Relaxed structures from a DFT study of these cases:
- the reaction In(acac)2* + F* + Hacac(g) → In(acac)3* + HF(g) at a top In atom (originally bonded to 3 O and 3 F) on fluorinated bixbyite In2O3(111), with 3.4 F per nm²
- the reaction In* + 3 F* → In vacancy + InF3(g) at a top In atom (originally bonded to 3 O and 3 F) on fluorinated bixbyite In2O3(111), with 3.4 F per nm²
- the reaction In(acac)3* → In vacancy + In(acac)3(g) at a top In atom (originally bonded to 3 O and 3 F) on fluorinated bixbyite In2O3(111), with 3.4 F per nm²
- a top In atom (originally bonded to 3 O and 3 F) carrying 3 acac (the surface has 3 F fewer) on fluorinated bixbyite In2O3(111), with 3.4 F per nm²
- a top In atom (originally bonded to 3 O and 3 F) carrying 2 acac (the surface has 2 F fewer) on fluorinated bixbyite In2O3(111), with 3.4 F per nm²
- the reaction In* + 3 F* + 3 Sn(acac)2(g) → In vacancy + In(acac)3(g) + 3 SnF(acac)(g) at a top In atom (originally bonded to 3 O and 3 F) on fluorinated bixbyite In2O3(111), with 3.4 F per nm²
- the reaction In(acac)2* + F* + Sn(acac)2(g) → In(acac)3* + SnF(acac)(g) at a top In atom (originally bonded to 3 O and 3 F) on fluorinated bixbyite In2O3(111), with 3.4 F per nm²
- the reaction In* + 3 F* + 3 Hacac(g) → In vacancy + In(acac)3(g) + 3 HF(g) at a top In atom (originally bonded to 3 O and 3 F) on fluorinated bixbyite In2O3(111), with 3.4 F per nm²

They can include metastable forms and reference structures, such as a clean host or a free molecule. Learned potentials proposed many of the starting structures, and made any amorphous part.

A slab (C15F9H21In48O72), relaxed in r2SCAN+rVV10 with the first 43 atoms held:
165
Lattice="14.3236 0 0 -7.1618 12.4046 0 0 0 27.5" pbc="T T F"
F 4.151 0.143 6.001
F 12.12 3.526 6
F 5.206 8.733 6
F -0.077 6.39 6.285
F 1.662 9.144 6.285
F -1.592 9.274 6.285
O 3.451 6.006 6.653
O -3.689 6.41 6.653
O 0.23 12.391 6.653
O 8.844 3.03 6.839
O 5.36 3.228 6.839
O 7.274 6.145 6.839
O 10.521 0.148 6.889
O 2.026 3.216 6.889
O 8.93 9.039 6.889
In -1.907 5.341 7.19
In 3.485 8.084 7.189
In -1.586 11.382 7.19
In 3.672 1.929 7.34
In 7.034 1.99 7.258
In 10.812 2.217 7.339
In 9.079 5.097 7.258
In 5.366 5.315 7.258
In 6.993 8.256 7.339
In -0.003 8.269 7.433
In 1.715 5.209 7.535
In -3.512 8.311 7.535
In 1.789 11.287 7.535
In 0.351 2.24 7.654
In -5.401 10.977 7.653
In 5.042 11.591 7.654
O 1.878 0.639 7.798
O 12.827 1.309 7.797
O 6.772 10.455 7.797
O -0.246 4.362 8.107
O 3.502 10.012 8.106
O -3.265 10.432 8.107
O 5.278 0.785 8.201
O 11.001 4.179 8.202
O 5.2 7.438 8.201
O -1.668 7.31 8.318
O 1.661 7.307 8.317
O -0.001 10.191 8.318
O 7.304 2.283 9.316
O 5.458 4.941 9.324
O 8.712 5.225 9.321
O 10.551 1.824 9.548
O 3.456 2.357 9.571
O 7.473 8.234 9.568
O 1.954 4.865 9.708
O -3.889 8.277 9.725
O 1.943 11.656 9.702
O 0.303 2.019 9.843
O -5.57 11.12 9.842
O 5.241 11.658 9.838
In 12.562 1.341 10.146
In 6.866 10.217 10.149
In 2.036 0.839 10.155
In 5.377 1.356 10.177
In 10.477 4.013 10.181
In 5.638 7.063 10.175
In 7.165 4.151 10.348
In 3.517 10.322 10.304
In 0.006 4.167 10.352
In -3.55 10.293 10.366
In 8.734 1.207 10.455
In 3.821 4.24 10.509
In 1.774 6.906 10.458
In 8.934 6.989 10.502
In -2.02 7.396 10.514
In 0.232 10.508 10.483
O -0.293 6.227 10.833
O 1.86 9.01 10.784
O -1.934 3.362 10.902
O 5.172 9.044 10.86
O -1.597 9.533 10.902
O -3.271 12.373 10.867
O 6.839 0.141 11.042
O 10.808 5.885 11.062
O 3.855 6.421 11.064
O 5.569 3.105 11.389
O 8.87 3.309 11.373
O 7.063 6.045 11.387
O 1.622 0.869 12.368
O 12.713 0.939 12.363
O 7.056 10.555 12.364
O 9.065 0.841 12.51
O 0.276 3.842 12.517
O -4.016 10.251 12.521
O 3.613 10.682 12.469
O 3.298 4.167 12.595
O 1.651 6.837 12.625
O 9.122 7.467 12.584
O -1.951 7.523 12.732
O 0.473 10.453 12.688
In -1.696 3.096 13.036
In 1.928 8.99 13.004
In 5.25 9.368 12.977
In -3.571 12.281 12.994
In 7.185 0.115 13.18
In -0.279 6.156 13.227
In 3.635 6.18 13.192
In 10.703 6.181 13.195
In 10.87 0.214 13.323
In -1.544 9.541 13.283
In 7.149 12.402 13.346
In 1.903 2.809 13.37
In 8.948 2.951 13.448
In 8.618 9.34 13.377
In 5.224 3.214 13.468
In 7.329 6.271 13.465
O -1.75 11.621 13.732
O 3.752 1.769 13.841
O -2.026 5 13.756
O 3.713 8.199 13.803
O 6.786 8.261 13.841
O 7.033 2.168 13.899
O 10.888 2.28 13.937
O 8.973 5.022 13.902
O 5.489 5.277 13.899
F 0.222 8.421 14.233
O 0.067 1.9 14.635
O -5.734 11.246 14.694
O 5.223 11.508 14.662
O 2.267 12.001 14.901
F 0.552 5.762 15.032
F -2.362 9.116 15.092
O 9.279 8.414 15.224
O 2.316 3.728 15.278
H 2.611 1.027 15.689
H 11.954 1.79 15.746
C -0.307 2.344 15.838
H 6.518 9.43 15.762
C 4.941 10.859 15.769
C -5.084 11.363 15.849
C 2.425 11.202 15.871
H 0.769 9.882 15.971
C 1.55 4.015 16.23
C -4.459 8.938 16.205
C 3.677 10.712 16.318
C 2.179 0.333 16.418
C 12.805 1.709 16.433
C 6.09 10.182 16.439
C 0.33 3.334 16.531
C -4.501 10.328 16.527
C 1.18 10.723 16.548
H 0.426 11.51 16.544
H 12.995 0.649 16.609
H 1.19 0.705 16.688
H -3.535 7.085 16.692
H 6.88 10.904 16.654
H 2.836 5.611 16.797
C 2.034 5.018 17.23
C -3.798 8.019 17.183
H 3.634 10.077 17.192
H 2.802 0.34 17.31
H 12.543 2.177 17.379
H -0.156 3.648 17.445
H 5.788 9.694 17.362
H -3.954 10.608 17.416
H 1.215 5.667 17.534
H -2.905 8.479 17.6
H 1.364 10.372 17.562
H -4.499 7.808 17.998
H 2.411 4.491 18.112

A slab (C15F9H21In48O72), relaxed in r2SCAN+rVV10 with the first 43 atoms held:
165
Lattice="14.3236 0 0 -7.1618 12.4046 0 0 0 27.5" pbc="T T F"
F 4.151 0.143 6.001
F 12.12 3.526 6
F 5.206 8.733 6
F -0.077 6.39 6.285
F 1.662 9.144 6.285
F -1.592 9.274 6.285
O 3.451 6.006 6.653
O -3.689 6.41 6.653
O 0.23 12.391 6.653
O 8.844 3.03 6.839
O 5.36 3.228 6.839
O 7.274 6.145 6.839
O 10.521 0.148 6.889
O 2.026 3.216 6.889
O 8.93 9.039 6.889
In -1.907 5.341 7.19
In 3.485 8.084 7.189
In -1.586 11.382 7.19
In 3.672 1.929 7.34
In 7.034 1.99 7.258
In 10.812 2.217 7.339
In 9.079 5.097 7.258
In 5.366 5.315 7.258
In 6.993 8.256 7.339
In -0.003 8.269 7.433
In 1.715 5.209 7.535
In -3.512 8.311 7.535
In 1.789 11.287 7.535
In 0.351 2.24 7.654
In -5.401 10.977 7.653
In 5.042 11.591 7.654
O 1.878 0.639 7.798
O 12.827 1.309 7.797
O 6.772 10.455 7.797
O -0.246 4.362 8.107
O 3.502 10.012 8.106
O -3.265 10.432 8.107
O 5.278 0.785 8.201
O 11.001 4.179 8.202
O 5.2 7.438 8.201
O -1.668 7.31 8.318
O 1.661 7.307 8.317
O -0.001 10.191 8.318
O 7.303 2.282 9.317
O 5.457 4.94 9.324
O 8.712 5.225 9.321
O 10.55 1.823 9.549
O 3.456 2.357 9.572
O 7.473 8.233 9.568
O 1.955 4.866 9.708
O -3.889 8.276 9.724
O 1.943 11.657 9.702
O 0.303 2.018 9.842
O -5.57 11.12 9.843
O 5.242 11.659 9.838
In 12.563 1.342 10.146
In 6.866 10.217 10.149
In 2.035 0.839 10.156
In 5.375 1.356 10.178
In 10.476 4.013 10.181
In 5.638 7.062 10.176
In 7.164 4.151 10.347
In 3.518 10.324 10.304
In 0.008 4.166 10.352
In -3.548 10.292 10.363
In 8.733 1.207 10.457
In 3.82 4.241 10.512
In 1.776 6.907 10.456
In 8.935 6.988 10.502
In -2.02 7.394 10.513
In 0.232 10.508 10.484
O -0.292 6.226 10.833
O 1.861 9.014 10.783
O -1.934 3.364 10.901
O 5.172 9.044 10.86
O -1.595 9.532 10.899
O -3.272 12.371 10.866
O 6.838 0.14 11.043
O 10.807 5.884 11.063
O 3.857 6.42 11.065
O 5.567 3.106 11.389
O 8.869 3.308 11.373
O 7.063 6.044 11.388
O 1.622 0.868 12.37
O 12.716 0.942 12.363
O 7.058 10.555 12.366
O 9.063 0.839 12.513
O 0.278 3.834 12.514
O -4.009 10.245 12.52
O 3.617 10.685 12.471
O 3.295 4.17 12.601
O 1.653 6.843 12.617
O 9.123 7.466 12.585
O -1.954 7.523 12.728
O 0.47 10.452 12.692
In -1.695 3.101 13.033
In 1.928 8.991 13.003
In 5.251 9.366 12.977
In -3.574 12.278 12.992
In 7.181 0.115 13.18
In -0.275 6.164 13.228
In 3.632 6.182 13.195
In 10.704 6.179 13.196
In 10.872 0.218 13.322
In -1.553 9.542 13.279
In 7.149 12.402 13.349
In 1.903 2.808 13.376
In 8.946 2.951 13.448
In 8.62 9.34 13.376
In 5.224 3.216 13.469
In 7.329 6.272 13.466
O -1.753 11.62 13.733
O 3.756 1.766 13.833
O -2.019 5.004 13.76
O 3.712 8.201 13.804
O 6.787 8.262 13.842
O 7.032 2.169 13.9
O 10.889 2.284 13.932
O 8.974 5.022 13.902
O 5.488 5.279 13.901
F 0.217 8.407 14.227
O 0.075 1.899 14.645
O -5.714 11.248 14.689
O 5.238 11.524 14.662
O 2.281 12 14.907
F 0.603 5.733 15.001
F -2.365 9.108 15.089
O 9.272 8.41 15.226
O 2.346 3.687 15.3
H 2.665 1.012 15.685
H 11.956 1.809 15.731
C -0.299 2.343 15.846
H 6.551 9.457 15.766
C 4.962 10.872 15.768
C -5.069 11.36 15.848
H 0.779 9.886 15.95
C 2.445 11.196 15.871
C -4.472 8.929 16.212
C 1.592 3.966 16.263
C 3.699 10.712 16.316
C 2.211 0.329 16.412
C 12.796 1.731 16.431
C 6.118 10.208 16.44
C -4.504 10.319 16.533
C 1.203 10.707 16.546
H 12.973 0.671 16.627
C 0.357 3.312 16.553
H 0.454 11.499 16.571
H 1.225 0.723 16.664
H -3.651 7.036 16.738
H 6.9 10.938 16.652
H 3.031 5.383 16.939
C -3.816 8.01 17.194
H 3.662 10.074 17.187
H 2.82 0.33 17.313
C 2.084 4.961 17.267
H 12.526 2.215 17.366
H 1.342 5.754 17.361
H 5.82 9.721 17.365
H -3.959 10.594 17.426
H -0.125 3.627 17.469
H -2.866 8.427 17.521
H 1.392 10.327 17.548
H -4.467 7.893 18.065
H 2.208 4.484 18.242

A molecule (C15H21InO6), relaxed in r2SCAN+rVV10:
43
C15H21InO6
In 0.049 -0.04 -0.035
O 1.125 1.099 1.423
C 0.657 1.636 2.476
C 1.659 2.412 3.285
C -0.667 1.561 2.929
C -1.723 0.876 2.312
C -3.083 0.908 2.952
O -1.658 0.209 1.233
H 2.113 3.175 2.65
H 2.461 1.738 3.592
H 1.221 2.879 4.164
H -0.896 2.079 3.849
H -3.424 -0.116 3.115
H -3.787 1.369 2.256
H -3.094 1.452 3.894
O -1.119 -1.265 -1.341
C -1.315 -2.518 -1.243
C -2.272 -3.086 -2.253
C -0.728 -3.378 -0.307
C 0.194 -3.026 0.688
C 0.746 -4.101 1.583
O 0.639 -1.859 0.922
H -1.907 -2.855 -3.256
H -2.405 -4.16 -2.152
H -3.237 -2.585 -2.145
H -1.004 -4.421 -0.365
H 1.83 -4.138 1.459
H 0.556 -3.83 2.623
H 0.323 -5.081 1.375
O 1.782 -0.11 -1.285
C 2.104 0.71 -2.201
C 3.401 0.401 -2.895
C 1.371 1.835 -2.603
C 0.146 2.266 -2.076
C -0.495 3.502 -2.641
O -0.508 1.708 -1.139
H 3.336 -0.594 -3.339
H 4.199 0.364 -2.151
H 3.652 1.127 -3.664
H 1.792 2.429 -3.402
H 0.086 3.949 -3.444
H -0.629 4.229 -1.838
H -1.491 3.248 -3.007
